Relaxed structures from a DFT study of HfCl4 adsorbed on TiN(111), with a full layer of F in the places of the next N

They can include metastable forms and reference structures, such as a clean host or a free molecule. Learned potentials proposed many of the starting structures, and made any amorphous part.

A slab (Cl4F12HfN36O12Ti48), relaxed in vdW-DF2 with the first 48 atoms held:
113
Lattice="10.6041 0 0 -5.3021 9.1834 0 0 0 30.744" pbc="T T F"
O 1.768 0 5.124
O 7.069 0 5.124
O -0.883 1.531 5.124
O 4.418 1.531 5.124
O 1.768 3.061 5.124
O 7.069 3.061 5.124
O -0.883 4.592 5.124
O 4.418 4.592 5.124
O -3.535 6.122 5.124
O 1.768 6.122 5.124
O -0.883 7.653 5.124
O 4.418 7.653 5.124
Ti 3.534 0 6.098
Ti 8.837 0 6.098
Ti 0.883 1.531 6.098
Ti 6.186 1.531 6.098
Ti -1.768 3.061 6.098
Ti 3.534 3.061 6.098
Ti 0.883 4.592 6.098
Ti 6.186 4.592 6.098
Ti -1.768 6.122 6.098
Ti 3.534 6.122 6.098
Ti -4.418 7.653 6.098
Ti 0.883 7.653 6.098
N 0 0 7.348
N 5.302 0 7.348
N 2.651 1.531 7.348
N 7.953 1.531 7.348
N 0 3.061 7.348
N 5.302 3.061 7.348
N -2.651 4.592 7.348
N 2.651 4.592 7.348
N 0 6.122 7.348
N 5.302 6.122 7.348
N -2.651 7.653 7.348
N 2.651 7.653 7.348
Ti 1.768 0 8.597
Ti 7.069 0 8.597
Ti -0.883 1.531 8.597
Ti 4.418 1.531 8.597
Ti 1.768 3.061 8.597
Ti 7.069 3.061 8.597
Ti -0.883 4.592 8.597
Ti 4.418 4.592 8.597
Ti -3.535 6.122 8.597
Ti 1.768 6.122 8.597
Ti -0.883 7.653 8.597
Ti 4.418 7.653 8.597
N 3.519 0.002 9.859
N 8.831 0.002 9.864
N 0.887 1.537 9.865
N 6.191 1.538 9.86
N -1.758 3.048 9.859
N 3.539 3.056 9.859
N 0.877 4.593 9.859
N 6.179 4.595 9.86
N -1.764 6.13 9.86
N 3.544 6.138 9.86
N -4.414 7.648 9.863
N 0.89 7.649 9.86
Ti 5.29 0.002 11.03
Ti -2.644 4.582 11.028
Ti 2.655 4.6 11.029
Ti 5.301 9.18 11.039
Ti 2.654 1.536 11.17
Ti 7.953 1.532 11.172
Ti 0.003 3.067 11.17
Ti 5.302 3.063 11.165
Ti 0.002 6.124 11.164
Ti 5.306 6.123 11.17
Ti -2.65 7.654 11.171
Ti 2.651 7.657 11.171
N 1.776 0.001 12.394
N 7.096 0.001 12.392
N -0.889 1.542 12.394
N 4.41 1.542 12.374
N 1.755 3.04 12.388
N 7.065 3.05 12.369
N -0.868 4.592 12.372
N 4.436 4.592 12.375
N -3.548 6.146 12.391
N 1.761 6.137 12.375
N -0.892 7.644 12.37
N 4.415 7.647 12.39
Ti 3.624 0 13.501
Ti 6.141 1.466 13.499
Ti -1.816 3.146 13.503
Ti 3.5 3.133 13.493
Ti 0.965 4.598 13.493
Ti 6.274 4.585 13.496
Ti -1.801 6.05 13.495
Ti 3.494 6.047 13.501
Ti 0.835 7.725 13.495
Ti 8.961 0.001 13.566
Ti 0.822 1.426 13.566
Ti 6.122 7.761 13.567
F 2.692 1.553 14.718
F 7.922 1.566 14.709
F -0.002 3.111 14.717
F 5.303 3.065 14.721
F 0.004 6.126 14.724
F 5.307 6.076 14.714
F -2.61 7.633 14.717
F 2.614 7.626 14.714
F 5.298 0.002 14.848
F 2.647 4.584 14.847
F -2.651 4.605 14.86
Cl 0 0.003 15.495
F 1.886 9.176 17.136
Cl 3.595 6.158 17.674
Hf 2.796 8.205 18.516
Cl 9.876 0.332 19.322
Cl 1.26 7.796 20.245
